Relaxed structures from a DFT study of these cases:
- interstitial Cl in Ta2Si (I4/mcm)
- off-center Cl on Ta's site in Ta2Si (I4/mcm)
- Cl on Si's site in Ta2Si (I4/mcm)

They can include metastable forms and reference structures, such as a clean host or a free molecule. Learned potentials proposed many of the starting structures, and made any amorphous part.

A periodic cell (ClSi64Ta128), relaxed in r2SCAN:
193
Lattice="-12.3327 0 -10.1034 0 -12.3327 10.1034 -12.3327 0 10.1034" pbc="T T T"
Si -12.376 0 -8.84
Ta -13.353 -2.078 -7.555
Ta -10.459 -1.209 -7.407
Ta -13.354 -4.104 -5.048
Ta -11.352 -2.103 -4.977
Ta -14.427 -1.01 -5.032
Ta -8.23 -1.019 -5.037
Si -12.343 -6.166 -3.789
Si -15.416 -3.093 -3.789
Si -9.242 -3.092 -3.774
Si -6.157 -0.008 -3.774
Ta -10.26 -7.155 -2.545
Ta -14.41 -5.161 -2.523
Ta -11.324 -4.093 -2.518
Ta -13.342 -2.075 -2.518
Ta -7.171 -2.078 -2.515
Ta -16.405 -1.01 -2.545
Ta -10.257 -1.007 -2.509
Si -12.334 -6.162 -1.266
Si -15.412 -3.085 -1.266
Si -9.247 -3.084 -1.257
Si -6.165 -0.002 -1.257
Ta -20.373 -1.209 -0.171
Ta -13.353 -10.254 -0.022
Ta -11.328 -8.229 -0.022
Ta -14.412 -7.17 -0.005
Ta -8.236 -7.155 -0.003
Ta -16.419 -5.163 -0.005
Ta -10.256 -5.157 0.001
Ta -19.504 -4.104 -0.022
Ta -13.341 -4.092 0
Ta -7.172 -4.09 0.004
Ta -17.479 -2.078 -0.022
Ta -11.327 -2.078 0.001
Ta -5.159 -2.078 0.004
Ta -14.407 -1.006 0.001
Ta -8.243 -1.007 0.005
Ta -2.095 -1.014 -0.003
Si -15.416 -9.246 1.26
Si -9.249 -9.206 1.263
Si -18.495 -6.167 1.26
Si -12.337 -6.166 1.26
Si -6.162 -6.166 1.266
Si -21.582 -3.127 1.263
Si -15.415 -3.087 1.26
Si -9.249 -3.083 1.263
Si -3.084 -3.087 1.266
Cl -21.582 0 1.263
Si -18.455 0 1.263
Si -12.333 0 1.263
Si -6.166 0 1.263
Ta -14.428 -11.319 2.528
Ta -13.347 -8.235 2.529
Ta -7.171 -8.229 2.548
Ta -16.421 -7.172 2.522
Ta -10.263 -7.155 2.528
Ta -4.087 -7.17 2.531
Ta -20.568 -5.178 2.528
Ta -14.411 -5.161 2.522
Ta -8.243 -5.157 2.525
Ta -2.08 -5.163 2.531
Ta -23.66 -4.104 2.548
Ta -17.485 -4.097 2.529
Ta -11.327 -4.09 2.522
Ta -5.158 -4.092 2.526
Ta -13.34 -2.078 2.522
Ta -7.172 -2.078 2.525
Ta -16.404 -1.014 2.528
Ta -10.256 -1.007 2.521
Ta -4.092 -1.006 2.525
Ta -11.383 -10.199 2.557
Ta -19.449 -2.133 2.557
Ta -8.04 -11.123 2.697
Si -12.383 -12.31 3.826
Si -15.42 -9.242 3.787
Si -9.272 -9.199 3.826
Si -18.491 -6.17 3.787
Si -12.34 -6.163 3.787
Si -6.165 -6.162 3.792
Si -21.559 -3.134 3.826
Si -15.412 -3.091 3.787
Si -9.251 -3.084 3.783
Si -3.087 -3.085 3.792
Si -18.448 -0.023 3.826
Si -12.334 -0.002 3.783
Ta -16.421 -11.316 5.045
Ta -19.504 -10.254 5.041
Ta -17.49 -8.24 5.05
Ta -20.566 -7.172 5.045
Ta -2.077 -7.172 5.049
Ta -10.266 -5.161 5.045
Ta -4.089 -5.161 5.049
Ta -13.342 -4.092 5.05
Ta -7.175 -4.093 5.044
Ta -11.328 -2.078 5.041
Ta -5.157 -2.075 5.044
Ta -14.411 -1.016 5.045
Ta -8.242 -1.007 5.035
Ta -10.269 -11.313 5.067
Ta -13.352 -10.245 5.068
Ta -7.147 -10.23 5.126
Ta -11.337 -8.23 5.068
Ta -5.145 -8.228 5.056
Ta -14.41 -7.172 5.054
Ta -8.239 -7.155 5.071
Ta -22.593 -5.177 5.071
Ta -16.422 -5.16 5.054
Ta -19.495 -4.103 5.068
Ta -17.479 -2.088 5.068
Si -18.49 -12.325 6.3
Si -12.342 -12.325 6.329
Si -21.574 -9.241 6.3
Si -15.416 -9.243 6.315
Si -9.257 -9.241 6.329
Si -3.083 -9.24 6.315
Si -18.492 -6.166 6.315
Si -12.339 -6.166 6.315
Si -6.156 -6.166 6.315
Si -15.416 -3.09 6.315
Si -9.257 -3.092 6.3
Si -12.342 -0.008 6.3
Ta -7.147 -2.103 7.503
Ta -20.563 -11.313 7.562
Ta -14.411 -11.316 7.584
Ta -8.242 -11.326 7.595
Ta -2.094 -11.322 7.558
Ta -11.328 -10.254 7.588
Ta -5.157 -10.258 7.586
Ta -17.479 -10.245 7.562
Ta -19.495 -8.23 7.562
Ta -13.342 -8.24 7.579
Ta -7.175 -8.24 7.586
Ta -1.021 -8.228 7.573
Ta -16.422 -7.172 7.575
Ta -10.266 -7.172 7.584
Ta -4.089 -7.172 7.581
Ta -20.566 -5.161 7.584
Ta -14.41 -5.16 7.575
Ta -8.239 -5.177 7.558
Ta -17.49 -4.092 7.579
Ta -11.337 -4.103 7.562
Ta -5.145 -4.104 7.573
Ta -13.352 -2.088 7.562
Ta -16.421 -1.016 7.584
Ta -10.269 -1.019 7.562
Si -18.448 -12.31 8.803
Si -12.334 -12.331 8.847
Si -21.559 -9.199 8.803
Si -15.412 -9.242 8.842
Si -9.251 -9.248 8.847
Si -3.087 -9.248 8.837
Si -18.491 -6.163 8.842
Si -12.34 -6.17 8.842
Si -6.165 -6.171 8.837
Si -15.42 -3.091 8.842
Si -9.272 -3.134 8.803
Si -12.383 -0.023 8.803
Ta -22.791 -11.123 9.932
Ta -16.404 -11.319 10.101
Ta -10.256 -11.326 10.109
Ta -4.092 -11.326 10.104
Ta -13.34 -10.255 10.108
Ta -7.172 -10.255 10.105
Ta -19.449 -10.199 10.073
Ta -17.485 -8.235 10.101
Ta -11.327 -8.242 10.108
Ta -5.158 -8.241 10.103
Ta -14.411 -7.172 10.107
Ta -8.243 -7.175 10.104
Ta -16.421 -5.161 10.107
Ta -10.263 -5.178 10.101
Ta -13.347 -4.097 10.101
Ta -11.383 -2.133 10.073
Si -15.415 -9.246 11.369
Si -9.249 -9.25 11.366
Si -12.337 -6.167 11.369
Ta -14.407 -11.326 12.628
Ta -8.243 -11.326 12.624
Ta -11.327 -10.255 12.628
Ta -5.159 -10.255 12.625
Ta -13.341 -8.241 12.629
Ta -7.172 -8.242 12.625
Ta -10.256 -7.175 12.628
Ta -17.479 -10.254 12.652
Si -6.165 -12.331 13.886
Si -15.412 -9.248 13.895
Si -9.247 -9.248 13.886
Si -12.334 -6.171 13.895
Ta -10.257 -11.326 15.138
Ta -13.342 -10.258 15.147
Ta -11.324 -8.24 15.147
Ta -16.405 -11.322 15.174
Ta -11.352 -10.23 17.607

A periodic cell (ClSi64Ta127), relaxed in r2SCAN:
192
Lattice="-12.3327 0 -10.1034 0 -12.3327 10.1034 -12.3327 0 10.1034" pbc="T T T"
Si -12.442 -0.06 -8.839
Ta -10.315 -1.064 -7.562
Si -12.354 -0.005 -6.324
Ta -8.256 -0.994 -5.065
Ta -13.346 -4.106 -5.043
Ta -11.345 -2.085 -5.046
Ta -14.42 -1.016 -5.047
Si -12.32 -6.173 -3.775
Si -15.417 -3.087 -3.779
Si -9.253 -3.076 -3.794
Si -18.499 -0.001 -3.788
Ta -14.404 -5.165 -2.518
Ta -17.487 -4.095 -2.519
Ta -11.324 -4.091 -2.519
Ta -13.337 -2.075 -2.527
Ta -7.179 -2.07 -2.533
Ta -16.424 -1.006 -2.521
Ta -10.261 -1.002 -2.533
Si -12.324 -6.176 -1.259
Si -15.413 -3.083 -1.26
Si -9.251 -3.076 -1.266
Ta -13.355 -10.265 0.009
Ta -11.317 -8.227 0.009
Ta -14.404 -7.178 -0.001
Ta -8.231 -7.139 -0.023
Ta -16.423 -5.159 0.004
Ta -10.253 -5.148 0.003
Ta -19.513 -4.087 -0.004
Ta -13.337 -4.096 0.003
Ta -7.176 -4.083 -0.005
Ta -17.495 -2.07 -0.004
Ta -11.328 -2.072 -0.001
Ta -5.167 -2.073 -0.005
Ta -20.563 -1.019 -0.039
Ta -14.405 -1.002 -0.001
Ta -8.249 -1.001 -0.001
Ta -2.111 -1.018 -0.023
Si -15.41 -9.251 1.266
Si -9.189 -9.14 1.265
Si -18.504 -6.165 1.26
Si -12.331 -6.172 1.266
Si -6.159 -6.154 1.261
Si -21.605 -3.092 1.252
Si -15.417 -3.078 1.26
Si -9.25 -3.075 1.264
Si -3.096 -3.09 1.261
Si -12.331 0.001 1.265
Si -6.175 0.001 1.264
Ta -11.301 -10.281 2.436
Ta -14.454 -11.339 2.541
Ta -8.185 -11.267 2.541
Ta -13.319 -8.263 2.534
Ta -7.144 -8.214 2.549
Ta -16.426 -7.17 2.52
Ta -4.082 -7.173 2.535
Ta -10.243 -7.128 2.541
Ta -20.584 -5.154 2.518
Ta -14.412 -5.156 2.52
Ta -2.076 -5.168 2.535
Ta -8.228 -5.146 2.529
Ta -17.499 -4.083 2.523
Ta -11.327 -4.089 2.525
Ta -5.163 -4.086 2.529
Ta -19.515 -2.067 2.497
Ta -13.339 -2.072 2.527
Ta -7.177 -2.072 2.529
Ta -1.036 -2.105 2.549
Ta -16.428 -0.998 2.518
Ta -10.259 -1.004 2.532
Ta -4.103 -1.021 2.529
Si -15.418 -9.242 3.785
Si -9.244 -9.228 3.779
Si -18.504 -6.163 3.783
Si -12.34 -6.164 3.785
Si -6.153 -6.152 3.8
Si -21.583 -3.087 3.79
Si -15.419 -3.078 3.783
Si -9.253 -3.082 3.792
Si -3.097 -3.096 3.8
Ta -10.274 -11.308 5.023
Ta -13.333 -10.26 5.022
Ta -17.49 -8.239 5.049
Ta -11.322 -8.249 5.022
Ta -14.412 -7.17 5.045
Ta -16.427 -5.155 5.042
Ta -19.508 -4.087 5.045
Ta -13.343 -4.092 5.049
Ta -17.495 -2.074 5.045
Ta -8.248 -1.001 5.044
Ta -16.421 -11.322 5.05
Ta -19.505 -10.254 5.061
Ta -7.164 -10.237 5.058
Ta -5.143 -8.236 5.06
Ta -20.575 -7.168 5.051
Ta -8.233 -7.162 5.056
Ta -2.069 -7.18 5.07
Ta -22.59 -5.16 5.053
Ta -10.26 -5.161 5.05
Ta -4.086 -5.163 5.065
Ta -7.174 -4.089 5.059
Ta -11.328 -2.077 5.061
Ta -5.161 -2.076 5.059
Ta -14.415 -1.007 5.051
Si -12.336 -12.329 6.304
Si -6.173 -12.329 6.31
Si -3.077 -9.263 6.329
Si -21.58 -9.244 6.331
Si -15.406 -9.249 6.304
Si -9.254 -9.247 6.304
Si -18.496 -6.159 6.308
Si -12.333 -6.176 6.304
Si -6.162 -6.165 6.324
Si -15.423 -3.086 6.308
Si -9.249 -3.083 6.316
Si -12.338 -0.002 6.331
Ta -20.566 -11.32 7.565
Ta -14.408 -11.326 7.568
Ta -8.247 -11.321 7.571
Ta -23.628 -10.286 7.631
Ta -11.325 -10.257 7.569
Ta -5.158 -10.258 7.584
Ta -17.49 -10.245 7.565
Ta -0.982 -8.267 7.574
Ta -19.51 -8.221 7.575
Ta -13.334 -8.248 7.568
Ta -7.175 -8.245 7.576
Ta -22.562 -7.178 7.598
Ta -16.419 -7.173 7.567
Ta -10.256 -7.174 7.568
Ta -4.085 -7.178 7.585
Ta -20.573 -5.152 7.571
Ta -14.409 -5.163 7.567
Ta -8.244 -5.159 7.582
Ta -17.496 -4.087 7.57
Ta -11.338 -4.092 7.565
Ta -13.361 -2.072 7.575
Ta -7.169 -2.08 7.577
Ta -16.431 -1.01 7.571
Ta -10.262 -1.016 7.565
Si -18.499 -12.319 8.832
Si -12.332 -12.33 8.835
Si -6.173 -12.331 8.838
Si -3.074 -9.258 8.844
Si -15.409 -9.249 8.834
Si -9.252 -9.25 8.835
Si -18.49 -6.155 8.832
Si -12.333 -6.174 8.834
Si -6.167 -6.17 8.844
Si -15.427 -3.092 8.832
Si -9.263 -3.083 8.832
Si -21.572 -9.304 8.885
Si -12.278 -0.01 8.885
Ta -16.416 -11.325 10.097
Ta -10.259 -11.323 10.102
Ta -4.101 -11.329 10.107
Ta -13.336 -10.259 10.1
Ta -7.178 -10.254 10.102
Ta -19.395 -10.177 10.085
Ta -17.466 -8.219 10.103
Ta -11.323 -8.246 10.1
Ta -5.153 -8.245 10.106
Ta -14.401 -7.181 10.101
Ta -8.248 -7.177 10.103
Ta -16.419 -5.163 10.101
Ta -10.257 -5.167 10.097
Ta -13.363 -4.116 10.103
Ta -11.405 -2.188 10.085
Cl -22.146 -11.769 10.935
Si -18.49 -12.31 11.355
Si -15.405 -9.25 11.368
Si -9.25 -9.251 11.368
Si -12.332 -6.177 11.368
Ta -14.402 -11.325 12.636
Ta -8.245 -11.323 12.636
Ta -11.323 -10.259 12.63
Ta -5.161 -10.256 12.628
Ta -17.472 -10.249 12.643
Ta -13.331 -8.251 12.637
Ta -7.177 -8.243 12.63
Ta -10.257 -7.18 12.636
Ta -11.333 -4.11 12.643
Si -18.495 -12.331 13.893
Si -12.332 -12.331 13.902
Si -6.168 -12.329 13.895
Si -9.251 -9.25 13.902
Si -15.401 -9.249 13.904
Si -12.333 -6.181 13.904
Ta -16.422 -11.325 15.157
Ta -10.267 -11.315 15.177
Ta -13.333 -10.261 15.175
Ta -11.321 -8.249 15.175
Ta -14.404 -11.353 17.701

A periodic cell (ClSi63Ta128), relaxed in r2SCAN:
192
Lattice="-12.3327 0 -10.1034 0 -12.3327 10.1034 -12.3327 0 10.1034" pbc="T T T"
Si -12.333 0 -9.001
Cl -12.333 0 -6.315
Ta -13.321 -4.073 -5.047
Ta -11.322 -2.035 -5.017
Ta -14.367 -1.011 -5.017
Ta -8.259 -0.988 -5.047
Si -12.331 -6.16 -3.79
Si -15.407 -3.082 -3.787
Si -9.251 -3.075 -3.787
Si -18.492 -0.002 -3.79
Si -12.333 0 -3.628
Ta -14.406 -5.153 -2.525
Ta -8.243 -5.158 -2.526
Ta -11.319 -4.084 -2.524
Ta -13.347 -2.094 -2.483
Ta -7.179 -2.073 -2.525
Ta -16.417 -1.014 -2.524
Ta -10.239 -1.014 -2.483
Si -12.33 -6.166 -1.263
Si -15.424 -3.087 -1.252
Si -9.246 -3.091 -1.252
Si -18.499 -0.003 -1.263
Si -12.333 0 -1.221
Ta -13.347 -10.239 -0.043
Ta -11.319 -8.249 -0.002
Ta -14.406 -7.179 0
Ta -8.243 -7.175 0
Ta -16.422 -5.164 0.002
Ta -10.256 -5.161 0.006
Ta -19.508 -4.09 0
Ta -13.343 -4.095 0.005
Ta -7.169 -4.089 0.002
Ta -17.494 -2.077 0.006
Ta -11.323 -2.08 0.022
Ta -5.153 -2.073 0
Ta -20.581 -1.014 -0.002
Ta -14.413 -1.01 0.022
Ta -8.238 -1.01 0.005
Ta -2.094 -1.014 -0.043
Si -15.407 -9.251 1.261
Si -9.251 -9.258 1.261
Si -18.499 -6.166 1.264
Si -12.331 -6.173 1.264
Si -6.166 -6.166 1.264
Si -21.591 -3.082 1.261
Si -15.418 -3.09 1.27
Si -9.242 -3.086 1.27
Si -3.082 -3.075 1.261
Si -18.505 -0.002 1.264
Si -12.333 0 1.282
Ta -14.367 -11.322 2.491
Ta -17.477 -10.259 2.53
Ta -11.322 -10.298 2.491
Ta -13.321 -8.259 2.521
Ta -19.5 -8.242 2.526
Ta -7.185 -8.242 2.527
Ta -16.423 -7.185 2.527
Ta -10.259 -7.188 2.53
Ta -4.091 -7.167 2.526
Ta -14.408 -5.171 2.529
Ta -8.242 -5.165 2.526
Ta -20.575 -5.148 2.527
Ta -2.074 -5.144 2.53
Ta -17.498 -4.091 2.526
Ta -11.322 -4.099 2.53
Ta -5.148 -4.09 2.527
Ta -19.521 -2.074 2.53
Ta -13.341 -2.083 2.534
Ta -7.162 -2.076 2.529
Ta -1.011 -2.035 2.491
Ta -22.631 -1.011 2.491
Ta -16.431 -1.011 2.53
Ta -10.25 -1.008 2.534
Ta -4.073 -0.988 2.521
Si -15.398 -9.268 3.789
Si -9.268 -9.268 3.789
Si -18.499 -6.166 3.789
Si -12.333 -6.177 3.789
Si -6.166 -6.166 3.789
Si -21.6 -3.065 3.789
Si -15.422 -3.09 3.789
Si -9.243 -3.09 3.789
Si -3.065 -3.065 3.789
Si -18.51 0 3.789
Si -12.333 0 3.789
Si -6.156 0 3.789
Ta -19.495 -10.257 5.049
Ta -7.188 -10.259 5.048
Ta -14.407 -7.188 5.048
Ta -2.076 -7.162 5.049
Ta -10.257 -5.171 5.049
Ta -22.591 -5.144 5.048
Ta -13.344 -4.099 5.048
Ta -17.503 -2.076 5.049
Ta -11.324 -2.083 5.044
Ta -5.144 -2.074 5.048
Ta -14.415 -1.008 5.044
Ta -8.234 -1.011 5.048
Ta -16.406 -11.345 5.057
Ta -10.298 -11.322 5.087
Ta -13.344 -10.298 5.087
Ta -11.345 -8.259 5.057
Ta -17.481 -8.242 5.05
Ta -5.165 -8.242 5.051
Ta -20.575 -7.167 5.051
Ta -8.242 -7.185 5.05
Ta -16.423 -5.165 5.051
Ta -4.09 -5.148 5.05
Ta -19.517 -4.09 5.05
Ta -7.167 -4.091 5.051
Si -6.173 -12.331 6.314
Si -15.414 -9.258 6.316
Si -9.258 -9.251 6.316
Si -21.575 -9.247 6.307
Si -3.086 -9.242 6.307
Si -18.499 -6.166 6.313
Si -12.334 -6.173 6.314
Si -6.166 -6.166 6.313
Si -15.423 -3.086 6.307
Si -9.247 -3.09 6.307
Si -12.333 0 6.296
Ta -20.57 -11.322 7.573
Ta -14.426 -11.318 7.62
Ta -8.249 -11.319 7.579
Ta -17.486 -10.26 7.578
Ta -5.161 -10.256 7.571
Ta -11.318 -10.239 7.62
Ta -19.502 -8.243 7.575
Ta -13.347 -8.249 7.579
Ta -7.175 -8.243 7.578
Ta -1.01 -8.238 7.573
Ta -22.588 -7.172 7.571
Ta -16.423 -7.175 7.578
Ta -10.26 -7.179 7.578
Ta -4.089 -7.169 7.575
Ta -14.41 -5.161 7.571
Ta -8.243 -5.164 7.575
Ta -17.496 -4.089 7.575
Ta -11.322 -4.095 7.573
Ta -5.158 -4.09 7.578
Ta -13.343 -2.08 7.556
Ta -7.172 -2.077 7.571
Ta -16.428 -1.01 7.573
Ta -10.252 -1.01 7.556
Si -6.166 -12.33 8.84
Si -21.579 -9.242 8.829
Si -3.091 -9.246 8.829
Si -18.499 -6.166 8.84
Si -12.336 -6.166 8.84
Si -6.166 -6.166 8.84
Si -15.419 -3.091 8.829
Si -9.242 -3.087 8.829
Si -12.333 0 8.798
Si -15.419 -9.242 8.852
Si -9.242 -9.246 8.852
Ta -22.572 -11.318 10.061
Ta -16.428 -11.322 10.108
Ta -10.252 -11.323 10.125
Ta -4.084 -11.319 10.102
Ta -19.512 -10.26 10.103
Ta -13.343 -10.252 10.125
Ta -7.172 -10.256 10.11
Ta -17.496 -8.243 10.106
Ta -11.322 -8.238 10.108
Ta -5.158 -8.243 10.103
Ta -14.41 -7.172 10.11
Ta -8.243 -7.169 10.106
Ta -16.423 -5.158 10.103
Ta -10.26 -5.153 10.103
Ta -13.347 -4.084 10.102
Ta -11.318 -2.094 10.061
Si -6.16 -12.331 11.367
Si -15.423 -9.247 11.374
Si -9.247 -9.242 11.374
Si -12.334 -6.16 11.367
Ta -20.592 -11.345 12.624
Ta -14.415 -11.324 12.637
Ta -8.234 -11.322 12.633
Ta -17.503 -10.257 12.632
Ta -11.324 -10.25 12.637
Ta -13.344 -8.234 12.633
Ta -10.257 -7.162 12.632
Ta -11.345 -4.073 12.624
Si -15.422 -9.243 13.892
Si -9.243 -9.243 13.892
Si -12.333 -6.156 13.892
Ta -10.25 -11.324 15.147
Ta -13.341 -10.25 15.147
Ta -16.431 -11.322 15.151
Ta -11.322 -8.234 15.151
Ta -14.413 -11.323 17.659
Ta -11.323 -10.252 17.659
